Relaxed structures: amorphous SiO2/HfO2 with an oxide layer of 75% Gd and 25% Sc

Each slab has the added oxide between SiO2 below and HfO2 above. Learned potentials melted, quenched and relaxed it. DFT then relaxed only its middle, for up to 12 steps.

A slab (Gd6Hf24O108Sc2Si24), relaxed in r2SCAN:
164
Lattice="10.5 0 0 0 10.5 0 0 0 29" pbc="T T F"
O 8.34 2.939 5.021
O 9.342 5.638 5.261
O 2.795 9.296 5.451
O 4.373 0.968 5.609
O 0.444 3.66 5.619
O 0.24 7.899 5.585
Si 9.357 4.074 5.707
O 2.63 5.498 5.726
O 7.881 7.636 5.982
O 5.598 9.187 6.031
O 5.832 3.13 6.149
Si 9.432 7.019 6.128
O 2.979 3.093 6.226
Si 4.148 9.952 6.157
O 5.072 6.774 6.319
Si 1.552 8.604 6.324
Si 7.42 2.819 6.429
Si 1.805 4.212 6.351
Si 4.413 2.364 6.457
Si 6.339 7.835 6.596
Si 3.541 6.37 6.774
O 8.438 3.956 7.105
O 2.469 7.542 7.189
O 0.802 9.751 7.188
O 7.462 1.465 7.363
O 9.897 6.681 7.668
O 3.784 10.035 7.749
O 1.189 4.68 7.808
O 4.423 2.023 8.046
O 3.766 5.393 8.049
O 6.7 7.83 8.173
Si 0.62 0.262 8.427
O 9.77 1.144 8.413
O 1.883 1.278 8.427
Si 3.447 0.871 8.611
Si 0.252 5.694 8.669
Si 8.202 1.289 8.817
O 6.085 4.305 9.209
Si 4.638 5.045 9.343
O 7.966 2.685 9.55
O 9.59 4.946 9.529
O 1.098 6.524 9.749
Si 6.34 7.484 9.732
O 0.717 9.854 9.773
O 7.763 0.164 9.879
O 5.077 6.471 9.956
O 3.744 1.165 10.231
O 3.717 3.987 10.168
O 7.738 6.849 10.309
Si 6.885 3.476 10.374
O 5.876 8.74 10.595
Si 8.712 5.63 10.69
Si 4.112 2.604 10.936
O 5.736 2.678 11.222
O 7.764 4.474 11.366
Si 0.938 6.592 11.369
Si 0.478 9.619 11.382
Si 8.203 0.194 11.512
O 9.354 9.509 11.592
O 9.829 6.196 11.764
O 1.091 8.129 11.796
O 8.652 1.654 11.942
O 1.965 5.528 11.983
Si 5.793 8.989 12.222
O 1.136 0.244 12.279
O 3.309 2.753 12.361
O 6.978 10.104 12.418
O 4.379 9.504 12.717
Si 2.501 4.292 12.962
O 6.184 7.618 13.041
Gd 9.391 3.186 13.401
Gd 2.971 0.413 13.452
O 1.188 3.646 13.579
O 3.883 4.882 13.594
Gd 8.378 7.364 13.657
O 8.781 5.337 14.393
O 9.367 8.996 14.45
O 7.333 3.043 14.603
O 9.47 1.471 14.681
Gd 5.078 3.195 14.698
Gd 4.901 6.787 14.849
O 1.909 9.95 15.027
O 4.257 1.201 15.212
Hf 10.448 10.228 15.377
O 7.198 7.256 15.67
O 2.715 6.588 15.753
O 5.737 5.024 16.033
Hf 7.961 1.813 16.066
O 3.368 3.925 16.073
Sc 7.833 5.158 16.093
O 6.783 0.111 16.221
O 4.788 8.538 16.253
Si 2.436 5.174 16.56
Sc 2.451 8.596 16.556
O 0.415 8.852 16.756
O 5.963 2.487 16.885
O 0.917 4.793 16.949
O 9.61 0.848 16.974
Hf 6.653 8.702 16.981
Hf 4.811 0.74 17.126
O 8.682 3.444 17.093
Hf 4.881 4.03 17.742
O 3.157 10.118 17.812
O 3.312 5.406 17.993
O 8.775 5.935 17.953
O 8.581 9.378 18.238
O 3.854 2.309 18.285
Hf 10.025 4.281 18.436
O 2.027 7.727 18.474
Gd 10.234 7.72 18.495
O 5.894 10.137 18.581
O 6.625 7.648 18.754
Hf 9.921 0.581 18.867
O 6.059 4.846 19.038
O 0.567 2.401 19.062
O 0.643 5.696 19.436
O 0.694 9.77 19.489
Hf 2.645 9.385 19.638
Hf 7.539 5.934 19.709
Hf 2.524 6.08 19.743
Hf 2.49 2.419 19.777
Hf 7.331 9.363 19.802
O 8.828 4.395 20.105
O 8.537 0.56 20.226
O 3.278 0.699 20.32
O 3.25 4.184 20.261
O 8.644 7.695 20.299
O 3.575 7.723 20.357
O 2.186 2.449 21.916
O 7.438 2.449 21.906
O 2.188 5.948 21.917
O 7.439 5.948 21.906
O 7.437 9.45 21.907
O 2.186 9.451 21.917
O 4.712 2.444 22.111
O 9.965 2.446 22.107
O 4.713 5.944 22.11
O 9.966 5.946 22.105
O 4.712 9.444 22.111
O 9.964 9.444 22.108
Hf 3.599 0.695 22.403
Hf 8.851 0.695 22.391
Hf 3.599 4.194 22.403
Hf 8.851 4.195 22.391
Hf 3.601 7.694 22.402
Hf 8.852 7.694 22.391
Hf 0.934 2.444 23.499
Hf 6.188 2.444 23.493
Hf 0.934 5.944 23.498
Hf 6.188 5.943 23.492
Hf 0.934 9.444 23.499
Hf 6.188 9.443 23.493
O 2.229 0.698 23.876
O 5.042 0.694 23.924
O 7.481 0.697 23.863
O 10.288 0.695 23.919
O 2.229 4.195 23.875
O 5.041 4.194 23.924
O 7.481 4.197 23.861
O 10.287 4.196 23.921
O 2.229 7.697 23.873
O 5.041 7.693 23.924
O 7.481 7.696 23.861
O 10.287 7.693 23.921

A slab (Gd6Hf24O108Sc2Si24), relaxed in r2SCAN:
164
Lattice="10.5 0 0 0 10.5 0 0 0 29" pbc="T T F"
O 6.88 1.986 5.304
O 9.453 3.037 5.293
O 0.9 5.006 5.397
O 8.8 5.603 5.518
O 7.811 8.13 5.539
O 8.746 0.333 5.677
O 3.539 5.602 5.695
O 6.226 5.941 5.797
Si 8.409 1.913 5.88
Si 9.922 4.499 5.913
O 1.839 7.519 5.907
O 4.389 0.881 5.956
O 4.967 3.49 6.002
Si 7.684 6.596 6.14
Si 5.539 1.998 6.226
Si 2.026 5.938 6.161
O 10.185 8.838 6.226
O 2.057 10.131 6.208
Si 4.941 5.082 6.313
Si 8.664 9.329 6.287
Si 1.22 8.806 6.65
Si 3.386 0.126 6.997
O 8.416 2.32 7.451
O 10.035 4.465 7.542
O 3.985 9.291 7.683
O 5.978 1.661 7.772
O 1.813 5.718 7.761
O 7.998 6.759 7.755
O 8.048 9.364 7.807
O 4.933 5.23 7.917
O 3.024 1.074 8.241
O 1.68 3.224 8.339
O 1.264 8.725 8.272
Si 0.859 4.606 8.456
O 5.887 7.891 8.466
Si 7.259 2.281 8.566
Si 7.469 8.053 8.607
Si 4.512 8.521 8.984
Si 2.803 2.359 9.156
O 6.76 3.706 9.159
Si 5.268 4.356 9.227
O 4.142 3.215 9.338
O 10.317 0.241 9.555
Si 0.728 9.373 9.65
O 7.863 1.314 9.703
O 3.668 7.409 9.749
O 0.307 4.952 9.955
O 4.951 9.764 9.999
O 7.806 7.96 10.157
O 10.334 8.261 10.423
O 5.184 5.325 10.52
Si 9.16 0.875 10.551
O 2.429 1.811 10.643
O 2.005 9.71 10.571
O 2.585 5.442 10.924
Si 3.944 6.314 10.939
Si 8.93 8.433 11.2
Si 1.056 5.261 11.348
Si 5.262 0.014 11.395
Si 2.354 0.453 11.548
O 5.725 1.533 11.496
O 8.745 10.059 11.494
O 9.588 2.013 11.578
O 3.786 0.008 12.236
O 0.477 6.471 12.261
O 1.013 4.004 12.432
O 4.246 6.951 12.35
O 6.082 9.512 12.375
O 8.627 7.804 12.639
O 1.36 0.661 12.765
O 3.582 3.915 13.13
Sc 0.112 2.03 13.27
Gd 5.288 2.686 13.345
Si 2.143 4.218 13.677
Gd 4.583 8.553 13.682
Gd 7.874 9.804 13.733
Si 0.634 6.7 13.898
Gd 7.656 6.227 13.973
O 6.418 4.341 14.345
O 1.943 5.743 14.257
O 0.749 8.25 14.312
O 9.652 0.746 14.487
O 6.518 0.938 14.557
O 9.882 5.915 14.644
O 1.494 3.093 14.675
O 6.535 7.984 14.652
O 4.026 2.311 15.386
O 4.083 9.666 15.489
Hf 0.212 9.78 15.653
O 8.75 9.22 15.798
O 8.628 3.359 15.947
Hf 5.141 0.766 16.044
O 1.861 0.487 16.152
O 7.787 5.922 16.174
Hf 6.701 4.114 16.313
Hf 2.292 2.361 16.449
Gd 8.264 1.174 16.492
Hf 9.72 4.952 16.553
Gd 7.045 8.066 16.945
O 6.312 2.267 17.041
O 1.036 8.608 17.031
O 0.668 3.514 17.125
O 6.554 10.239 17.197
Sc 3.057 9.409 17.262
O 10.147 0.521 17.393
O 5.329 4.85 17.471
O 4.773 8.01 17.547
O 0.668 5.956 17.569
O 4.137 0.594 17.853
O 2.963 3.288 18.226
O 8.651 4.687 18.334
O 8.773 7.46 18.574
Hf 0.588 7.808 18.763
O 7.987 1.068 18.943
Hf 1.33 4.396 18.853
Hf 5.949 0.698 19.005
O 2.53 8.351 19.033
Hf 4.564 4.253 19.156
Hf 9.894 0.872 19.318
O 3.051 5.651 19.307
Hf 4.295 7.501 19.364
O 0.41 2.609 19.741
Hf 8.542 5.943 19.733
O 5.517 2.549 19.789
O 5.776 6.01 19.819
O 5.548 9.39 19.809
O 0.143 9.539 19.765
O 0.129 5.982 19.882
O 9.49 4.256 21.449
O 9.488 7.759 21.449
O 4.242 0.763 21.457
O 9.491 0.76 21.453
O 4.24 4.26 21.457
O 4.24 7.761 21.456
O 1.521 0.759 21.648
O 1.52 4.262 21.644
O 1.52 7.76 21.649
O 6.771 0.765 21.651
O 6.769 4.263 21.651
O 6.77 7.764 21.656
Hf 0.406 2.51 21.93
Hf 5.655 2.513 21.94
Hf 0.407 6.009 21.931
Hf 5.658 6.013 21.941
Hf 0.408 9.51 21.933
Hf 5.658 9.514 21.939
Hf 2.993 0.76 23.04
Hf 8.245 0.762 23.04
Hf 2.991 4.26 23.04
Hf 8.245 4.26 23.038
Hf 2.994 7.759 23.041
Hf 8.247 7.761 23.041
O 4.291 2.51 23.417
O 9.543 2.511 23.409
O 4.292 6.012 23.416
O 9.543 6.008 23.406
O 4.292 9.51 23.413
O 9.543 9.505 23.409
O 1.848 2.513 23.456
O 7.1 2.514 23.465
O 1.848 6.01 23.462
O 7.102 6.011 23.467
O 1.849 9.511 23.462
O 7.101 9.517 23.466

A slab (Gd6Hf24O108Sc2Si24), relaxed in r2SCAN:
164
Lattice="10.5 0 0 0 10.5 0 0 0 30" pbc="T T F"
O 8.882 0.385 5.437
O 0.942 1.291 5.531
O 6.196 0.616 5.75
O 3.593 0.827 5.664
O 0.524 9.231 5.66
O 0.556 6.672 5.891
Si 10.387 0.167 6.017
O 7.774 2.646 6.23
O 2.601 3.229 6.172
Si 7.65 1.052 6.283
Si 2.325 1.642 6.273
O 9.667 4.363 6.388
O 2.803 8.039 6.396
Si 1.197 8.036 6.512
Si 4.857 0.524 6.648
O 5.389 7.23 6.579
O 7.023 5.058 6.653
Si 8.195 3.984 7.009
O 4.294 5.002 6.984
Si 0.125 5.529 6.958
Si 5.708 5.776 7.241
Si 4.173 8.086 7.257
O 4.696 9.592 7.349
Si 2.924 4.26 7.388
O 10.269 0.291 7.627
O 1.544 5.079 7.618
O 7.701 0.554 7.835
O 2.305 1.253 7.876
O 4.858 1.587 7.906
O 9.619 6.216 8.052
O 0.794 8.129 8.11
O 8.791 8.791 8.532
Si 8.999 10.402 8.537
O 8.339 3.732 8.606
Si 3.509 1.893 8.783
O 3.242 3.494 8.793
O 5.988 5.991 8.828
O 3.883 7.493 8.75
Si 9.894 7.629 8.788
Si 5.012 6.921 9.783
O 9.397 0.273 10.047
Si 8.662 3.406 10.185
O 3.265 1.611 10.309
O 10.241 3.215 10.354
O 10.156 7.456 10.35
O 5.935 8.091 10.447
O 7.827 2.078 10.84
Gd 1.792 3.033 11.02
O 8.076 4.694 11.029
O 4.227 6.146 10.952
Si 8.48 0.639 11.327
O 3.991 10.058 11.477
O 1.709 8.655 11.629
O 7.59 9.759 11.605
Si 0.522 7.523 11.703
Si 6.708 8.383 11.837
O 1.453 0.776 12.073
O 1.053 6.088 12.129
Si 2.47 9.985 12.083
O 5.681 4.469 12.223
Si 7.205 5.166 12.292
O 7.182 6.849 12.329
Si 4.28 5.378 12.406
O 3.011 4.352 12.48
O 9.354 0.94 12.66
O 9.989 8.068 12.822
Si 4.716 10.233 12.95
O 0.675 2.918 13.137
O 5.705 8.901 13.077
Si 0.339 1.316 13.251
O 5.443 1.063 13.398
Sc 1.274 4.838 13.633
O 7.628 4.423 13.67
O 4.534 6.305 13.677
O 3.176 9.987 13.652
Sc 5.975 2.917 14.05
Si 9.648 7.617 14.326
O 0.587 0.505 14.586
O 8.164 8.18 14.65
O 9.971 6.036 14.669
O 4.46 3.551 15.014
Gd 5.815 7.517 15.112
O 1.954 5.204 15.441
O 0.156 8.404 15.383
Gd 8.692 4.351 15.637
O 7.082 2.64 15.749
Gd 2.023 9.761 15.75
O 10.132 2.701 15.918
O 3.833 8.365 15.878
Gd 8.692 9.734 16.167
O 7.308 6.099 16.291
Hf 3.569 4.594 16.363
O 6.529 9.444 16.577
O 4.821 6.111 16.759
Gd 0.514 6.663 16.969
Hf 0.742 2.613 17.435
O 2.768 3.049 17.455
O 1.382 0.596 17.589
O 9.045 8.142 17.617
O 1.752 8.485 17.601
Hf 6.967 2.46 17.714
Hf 3.716 7.633 17.734
O 8.183 0.789 17.813
O 0.014 4.582 17.813
O 7.991 4.183 17.898
O 2.507 5.941 17.905
O 5.412 3.908 18.025
Hf 6.521 5.772 18.003
O 3.938 9.643 18.264
O 5.489 1.276 18.409
Hf 5.942 9.72 18.412
O 5.692 7.657 18.543
Hf 4.031 2.635 19.023
O 10.198 2.314 19.144
Hf 2.038 9.858 19.152
O 0.244 6.911 19.333
Hf 9.146 7.965 19.549
Hf 9.032 0.768 19.63
Hf 9.321 4.194 19.593
O 7.855 6.158 19.697
O 10.404 9.762 19.669
O 3.052 1.046 19.812
O 2.969 7.784 19.835
O 7.572 9.625 19.836
O 7.737 2.536 19.912
O 3.366 4.342 19.871
Hf 1.883 5.802 19.867
O 0.525 4.529 20.473
O 5.149 2.62 20.897
O 5.146 9.628 20.959
O 5.161 6.137 21.083
O 8.532 0.809 21.593
O 8.486 4.38 21.562
Hf 4.103 7.898 21.607
O 8.533 7.903 21.571
O 2.672 9.672 21.65
Hf 4.038 0.856 21.696
O 2.718 6.093 21.723
O 2.867 2.627 21.842
Hf 4.167 4.361 21.758
Hf 7.037 2.628 21.94
Hf 7.037 6.131 21.94
Hf 7.037 9.629 21.943
O 6.147 0.879 22.565
O 0.122 2.619 22.596
O 6.148 4.379 22.558
O 0.121 6.125 22.599
O 6.146 7.879 22.567
O 0.121 9.623 22.608
Hf 9.559 0.877 23.312
Hf 9.561 4.377 23.3
Hf 9.559 7.877 23.308
O 3.199 0.875 23.486
Hf 1.873 2.624 23.533
O 3.201 4.379 23.484
Hf 1.874 6.125 23.535
O 3.203 7.877 23.496
Hf 1.874 9.623 23.538
O 8.345 2.627 23.659
O 8.343 6.121 23.655
O 8.342 9.623 23.666
O 0.833 0.877 24.382
O 0.834 4.372 24.372
O 0.832 7.871 24.38

A slab (Gd6Hf24O108Sc2Si24), relaxed in r2SCAN:
164
Lattice="10.5 0 0 0 10.5 0 0 0 29" pbc="T T F"
O 8.595 2.858 5.09
O 0.786 3.398 5.266
O 10.207 0.818 5.355
O 5.875 2.416 5.412
O 2.65 5.409 5.429
O 3.262 2.797 5.565
O 3.583 8.041 5.638
O 1.741 9.798 5.631
Si 10.053 2.413 5.693
O 4.184 0.282 5.851
Si 7.246 3.088 5.992
Si 2.167 3.931 5.97
O 9.866 8.601 6.049
Si 4.482 1.883 6.096
O 5.073 6.066 6.203
Si 3.532 6.531 6.242
O 7.477 7.368 6.24
Si 3.209 9.513 6.226
Si 0.245 10.005 6.165
O 7.181 4.684 6.274
Si 6.567 6.095 6.777
Si 8.673 8.107 7.073
O 10.048 2.59 7.303
O 7.49 2.323 7.401
O 2.063 4.099 7.604
O 4.572 2.184 7.685
O 2.935 6.519 7.763
O 3.147 9.309 7.828
O 0.291 10.341 7.755
O 8.343 9.506 7.867
Si 8.811 2.454 8.323
O 8.938 7.068 8.342
O 6.499 6.269 8.398
Si 2.335 5.307 8.675
Si 9.527 10.202 8.765
Si 4.379 1.539 9.139
O 2.787 1.062 9.206
O 8.999 1.13 9.247
Si 3.338 10.001 9.262
O 4.921 10.48 9.289
O 8.729 3.639 9.387
Si 7.692 6.783 9.369
O 1.044 5.827 9.491
O 3.446 4.852 9.774
O 10.003 9.304 9.983
O 7.297 8.122 10.194
O 4.865 2.322 10.456
O 8.044 5.754 10.534
O 2.826 9.322 10.655
Si 8.679 4.293 10.867
Si 0.743 5.844 11.095
O 10.188 4.663 11.381
Si 3.551 5.124 11.375
O 0.124 7.286 11.53
Si 10.252 8.863 11.485
O 4.69 6.236 11.693
Si 7.311 8.501 11.763
O 2.137 5.722 11.877
O 2.98 1.135 11.992
Si 4.223 2.219 11.971
O 7.891 3.584 12.041
Si 2.415 10.093 12.082
O 3.706 3.737 12.186
O 6.358 9.677 12.155
O 0.792 9.875 12.178
O 8.849 8.793 12.321
O 7.023 7.104 12.643
Si 5.495 6.587 13.075
O 5.235 1.825 13.175
O 3.003 9.523 13.46
Sc 8.978 6.691 13.618
O 5.49 5.192 13.884
O 0.183 5.803 13.905
Gd 5.116 9.987 13.87
Gd 6.84 3.458 13.955
O 4.926 7.697 14.087
O 8.018 5.409 14.784
O 8.809 8.002 15.167
O 2.737 4.128 15.415
Hf 1.024 5.244 15.518
O 8.188 2.658 15.625
O 9.94 0.678 15.804
Gd 4.389 5.651 15.818
O 4.252 0.132 15.868
O 2.352 6.706 15.855
O 5.345 3.403 16.006
Gd 2.622 8.803 16.168
Si 9.588 2.18 16.32
Gd 3.493 2.326 16.302
O 0.225 3.384 16.315
Hf 9.117 9.448 16.42
O 7.143 9.917 16.416
Sc 8.196 6.309 16.504
O 10.209 6.294 16.653
O 4.694 7.871 16.94
O 0.549 8.804 17.181
O 6.348 5.685 17.267
Gd 6.987 3.314 17.433
Hf 5.43 9.924 17.429
O 9.318 2.145 17.947
O 2.122 2.249 18.095
O 8.715 4.88 18.082
O 8.693 8.223 18.098
O 3.39 9.709 18.147
O 5.697 1.372 18.189
O 3.852 5.378 18.348
Hf 0.096 7.203 18.395
O 1.023 5.311 18.562
Hf 5.316 6.813 18.618
Hf 0.357 3.413 18.655
O 6.017 8.729 18.969
O 1.766 7.494 19.547
O 7.069 3.352 19.731
Hf 2.629 5.524 19.855
O 6.905 6.587 19.928
Hf 7.778 8.487 19.926
Hf 2.906 1.863 19.953
Hf 8.215 4.984 19.969
Hf 2.891 9.153 19.951
Hf 6.268 1.538 20.121
O 7.545 10.484 20.102
O 1.755 0.168 20.247
O 1.874 3.576 20.2
O 9.493 7.005 20.251
O 4.489 0.207 20.436
O 4.547 2.996 20.383
O 9.758 3.704 20.361
O 4.149 7.032 20.359
O 3.143 1.742 22.03
O 8.393 1.748 22.024
O 3.139 5.245 22.027
O 8.388 5.247 22.025
O 3.142 8.745 22.03
O 8.391 8.739 22.027
O 0.419 1.74 22.226
O 5.671 1.742 22.217
O 0.417 5.242 22.23
O 5.666 5.242 22.218
O 0.419 8.736 22.229
O 5.668 8.742 22.218
Hf 4.553 3.491 22.509
Hf 9.804 3.491 22.512
Hf 4.552 6.992 22.507
Hf 9.802 6.989 22.517
Hf 4.552 10.492 22.512
Hf 9.806 10.489 22.511
Hf 1.89 1.739 23.615
Hf 7.14 1.742 23.607
Hf 1.891 5.239 23.616
Hf 7.137 5.241 23.609
Hf 1.89 8.738 23.617
Hf 7.137 8.74 23.609
O 0.741 3.49 24.042
O 3.183 3.491 23.981
O 5.99 3.491 24.035
O 8.431 3.494 23.98
O 0.743 6.989 24.048
O 3.186 6.992 23.984
O 5.99 6.992 24.033
O 8.432 6.99 23.989
O 0.741 10.488 24.04
O 3.183 10.494 23.987
O 5.991 10.492 24.035
O 8.432 10.494 23.978

A slab (Gd6Hf24O108Sc2Si24), relaxed in r2SCAN:
164
Lattice="10.5 0 0 0 10.5 0 0 0 29" pbc="T T F"
O 8.186 3.61 5.334
O 2.804 2.815 5.352
O 5.684 2.677 5.5
O 4.209 0.537 5.563
O 9.304 6.249 5.59
O 7.726 0.898 5.718
O 0.268 4.088 5.673
O 0.856 7.983 5.775
Si 4.201 2.12 5.925
Si 7.235 2.443 6.008
Si 9.264 4.665 6.007
O 8.827 8.846 6.016
O 6.186 9.282 5.996
O 3.549 8.567 6.083
Si 1.425 3.113 6.244
Si 9.853 7.605 6.326
Si 4.667 9.713 6.384
Si 7.643 9.903 6.409
O 0.707 1.694 6.638
Si 2.077 8.446 6.758
O 1.689 9.894 7.363
O 4.124 2.274 7.531
O 7.365 2.613 7.63
O 1.978 3.761 7.629
O 8.797 4.752 7.561
Si 0.971 0.713 7.921
O 2.145 7.383 7.991
O 10.065 7.369 7.953
O 4.688 10.034 7.972
O 7.71 10.076 8.02
Si 2.926 2.761 8.498
Si 7.881 3.848 8.548
O 10.11 0.345 8.683
O 1.993 1.491 8.928
Si 0.854 7.152 8.956
Si 8.682 10.391 9.247
O 6.738 4.744 9.295
Si 4.722 9.767 9.579
O 8.894 3.338 9.733
O 0.906 5.708 9.721
O 3.622 3.219 9.865
O 6.136 9.13 10.044
O 3.629 8.655 10.146
O 8.782 9.043 10.12
O 8.037 1.013 10.216
O 4.332 0.624 10.376
O 0.851 7.976 10.388
O 5.002 6.387 10.525
Si 6.441 5.675 10.599
O 7.502 6.899 10.705
Si 7.426 8.507 10.8
Si 8.963 2.183 10.877
Si 4 2.128 11.033
Si 1.115 6.5 11.173
Si 3.956 7.408 11.215
O 10.289 1.593 11.522
O 2.675 6.495 11.567
O 5.14 2.663 11.982
O 6.543 4.864 11.991
O 2.757 1.857 12.051
O 8.259 2.782 12.256
O 0.176 5.913 12.291
O 7.382 9.049 12.319
Gd 2.463 10.104 12.334
O 4.33 8.214 12.556
Si 7.231 3.811 12.976
O 1.138 8.491 13.243
O 4.03 0.221 13.767
Gd 10.125 1.694 13.768
Si 7.738 9.439 13.835
Gd 4.021 2.406 13.939
O 8.208 4.755 13.926
O 6.419 2.884 14.038
O 9.32 9.739 14.017
O 1.388 0.469 14.09
O 0.71 3.63 14.073
Hf 10.101 5.274 14.056
O 6.849 0.274 14.203
Sc 5.011 9.108 14.236
Si 0.018 8.57 14.356
O 9.635 7.215 14.586
O 6.999 8.32 14.733
Si 6.87 1.691 15.097
O 3.42 4.633 15.513
O 8.392 1.84 15.576
Gd 7.511 6.384 15.736
O 4.167 8.688 15.865
O 0.515 9.005 15.87
Hf 1.631 0.268 16.046
O 0.276 1.703 16.041
O 2.962 1.778 16.042
O 6.128 4.819 15.982
O 5.58 1.742 16.057
O 10.198 5.071 16.1
Gd 1.572 3.698 16.165
Hf 4.588 5.188 17.044
O 5.928 7.056 17.329
Hf 9.365 1.677 17.541
Hf 4.343 1.453 17.636
O 2.979 10.246 17.644
O 8.256 10.449 17.642
O 8.527 6.726 17.722
O 3.345 6.792 17.732
O 8.289 3.396 17.759
Hf 4.548 8.516 17.79
Gd 9.658 8.701 17.805
O 3.538 3.491 17.901
O 5.511 10.308 17.869
O 0.407 0.238 18.081
Sc 9.645 4.922 18.062
O 0.417 3.001 18.297
O 1.015 5.348 18.665
O 5.946 5.018 18.922
O 5.787 1.928 19.056
O 0.84 8.365 19.122
Hf 7.038 6.801 19.182
Hf 7.02 10.33 19.246
Hf 7.076 3.403 19.339
Hf 2.101 3.515 19.321
Hf 2.161 6.826 19.305
Hf 1.87 10.16 19.321
O 5.957 8.478 19.425
O 2.874 1.565 19.626
O 8.394 1.587 19.709
O 3.28 8.654 19.719
O 8.413 8.688 19.717
O 8.428 5.123 19.805
O 3.189 5.133 19.892
O 1.975 3.365 21.395
O 7.226 3.373 21.398
O 1.98 6.871 21.394
O 7.228 6.869 21.4
O 1.979 10.376 21.398
O 7.23 10.369 21.399
O 4.504 3.368 21.592
O 9.754 3.37 21.595
O 4.506 6.871 21.596
O 9.756 6.869 21.588
O 4.508 10.37 21.59
O 9.756 10.369 21.596
Hf 3.389 1.618 21.882
Hf 8.642 1.619 21.883
Hf 3.393 5.119 21.878
Hf 8.64 5.12 21.883
Hf 3.394 8.621 21.88
Hf 8.642 8.618 21.883
Hf 0.727 3.368 22.982
Hf 5.975 3.368 22.982
Hf 0.728 6.868 22.977
Hf 5.979 6.869 22.985
Hf 0.728 10.369 22.984
Hf 5.977 10.369 22.982
O 2.022 5.118 23.348
O 2.022 8.621 23.35
O 2.021 1.621 23.358
O 4.828 1.619 23.409
O 7.269 1.622 23.353
O 10.079 1.62 23.41
O 4.83 5.119 23.407
O 7.271 5.121 23.358
O 10.081 5.122 23.408
O 4.831 8.623 23.41
O 7.272 8.619 23.356
O 10.081 8.616 23.409

A slab (Gd6Hf24O108Sc2Si24), relaxed in r2SCAN:
164
Lattice="10.5 0 0 0 10.5 0 0 0 29" pbc="T T F"
O 7.322 1.73 5.204
O 6.641 9.567 5.284
O 9.236 10.458 5.312
O 0.609 8.67 5.429
O 7.77 4.581 5.521
O 7.495 7.1 5.47
O 1.306 0.767 5.672
O 10.034 6.24 5.735
Si 7.697 0.242 5.756
O 2.22 6.694 5.929
O 4.83 7.526 5.871
Si 6.352 8.117 6.016
Si 0.179 10.134 5.967
O 3.028 2.708 6.143
Si 7.357 3.101 6.11
Si 8.454 5.959 6.112
O 4.219 4.967 6.232
Si 0.727 7.261 6.229
Si 3.73 6.478 6.496
O 5.844 3.1 6.728
Si 1.938 1.7 6.844
Si 4.263 3.494 6.899
O 8.655 2.882 7.039
O 7.672 0.173 7.39
O 0.671 2.4 7.645
O 6.643 8.289 7.598
O 0.143 10.117 7.597
O 8.443 6.073 7.745
O 0.541 7.594 7.83
O 2.887 0.908 7.931
O 3.634 6.554 8.093
Si 9.725 2.888 8.226
Si 7.491 9.409 8.399
O 3.903 3.24 8.491
Si 0.024 8.908 8.678
O 10.012 4.357 8.861
O 8.913 8.847 8.946
Si 3.391 1.805 9.217
Si 8.782 5.4 9.175
O 9.308 1.828 9.359
O 7.479 4.663 9.732
Si 3.194 6.383 9.715
O 6.603 9.849 9.66
O 4.9 1.398 9.845
O 0.933 9.29 9.927
O 1.599 6.555 10.133
O 9.428 6.455 10.24
O 3.661 4.962 10.298
O 2.35 2.103 10.353
Gd 5.624 3.765 10.392
Si 6.082 0.53 10.593
O 3.946 7.432 10.739
O 7.281 1.603 10.897
Si 8.979 1.578 10.925
Si 0.292 6.59 11.128
O 9.576 0.088 11.289
Si 0.417 9.662 11.422
Gd 2.102 3.733 11.828
O 9.508 2.725 11.879
O 0.045 8.07 11.947
O 5.541 10.444 11.973
O 4.334 3.284 12.223
O 0.377 5.386 12.18
Si 4.333 7.286 12.32
O 6.537 4.473 12.438
O 5.825 7.908 12.433
O 1.471 10.261 12.424
O 4.3 5.778 13.033
Si 6.23 9.371 13.024
Gd 8.707 4.436 13.05
Si 5.108 4.317 13.204
O 7.798 9.484 13.234
O 3.343 8.014 13.38
O 2.048 3.463 13.942
Gd 9.433 8.492 14.108
O 8.53 6.441 14.211
Gd 2.723 10.025 14.181
O 5.4 9.726 14.368
O 5.115 3.833 14.749
O 8.076 3.536 14.853
O 5.961 6.786 15.09
Sc 4.03 6.947 15.247
O 0.626 9.588 15.21
O 3.862 1.364 15.35
Si 7.507 6.699 15.493
Hf 2.771 3.121 15.658
O 1.362 1.548 15.821
Hf 5.278 0.276 16.025
O 3.164 5.268 15.956
O 8.113 8.159 15.976
O 3.485 8.795 16.01
Hf 6.633 3.601 16.11
O 6.666 1.579 16.267
Si 0.786 0.192 16.408
O 7.587 5.516 16.626
O 9.834 0.329 17.193
O 4.978 3.942 17.611
O 1.683 10.064 17.637
O 2.213 3.545 17.655
O 2.078 6.999 17.885
O 4.625 6.98 17.853
O 4.789 10.169 17.859
O 10.029 3.448 17.977
Hf 3.272 5.255 18.012
Gd 8.74 8.839 18.029
O 9.787 6.869 18.076
Hf 3.284 8.623 18.081
Hf 8.847 1.809 18.177
O 7.439 3.236 18.158
Sc 8.783 5.108 18.353
O 7.611 0.363 18.74
O 6.99 8.436 19.165
Hf 0.986 3.416 19.399
Hf 5.84 3.623 19.393
O 7.078 5.375 19.479
Hf 0.743 6.935 19.462
Hf 5.812 6.912 19.505
Hf 5.895 10.326 19.519
O 1.936 5.191 19.602
Hf 0.998 10.451 19.619
O 1.925 1.664 19.689
O 2.038 8.745 19.744
O 9.846 1.596 19.873
O 5.18 1.727 19.869
O 4.545 5.167 19.905
O 10.004 8.838 19.895
O 9.972 5.174 20.013
O 4.601 8.677 19.957
O 0.589 3.444 21.6
O 5.837 3.449 21.593
O 5.838 6.946 21.591
O 0.591 6.95 21.599
O 0.59 10.446 21.603
O 5.839 10.447 21.593
O 3.308 3.447 21.785
O 8.563 3.448 21.793
O 3.312 6.948 21.793
O 8.561 6.95 21.787
O 3.312 10.45 21.786
O 8.564 10.447 21.793
Hf 4.428 1.699 22.072
Hf 9.68 1.698 22.085
Hf 4.425 5.197 22.074
Hf 9.676 5.2 22.078
Hf 4.428 8.699 22.072
Hf 9.68 8.698 22.084
Hf 1.842 3.446 23.183
Hf 7.089 3.447 23.179
Hf 1.842 6.947 23.183
Hf 7.089 6.947 23.178
Hf 1.846 10.447 23.184
Hf 7.092 10.446 23.179
O 5.796 1.7 23.546
O 5.792 5.198 23.55
O 5.796 8.698 23.547
O 0.547 1.699 23.56
O 2.991 1.698 23.602
O 8.236 1.697 23.605
O 0.544 5.202 23.551
O 2.986 5.194 23.603
O 8.234 5.2 23.602
O 0.55 8.697 23.558
O 2.992 8.701 23.602
O 8.238 8.695 23.606
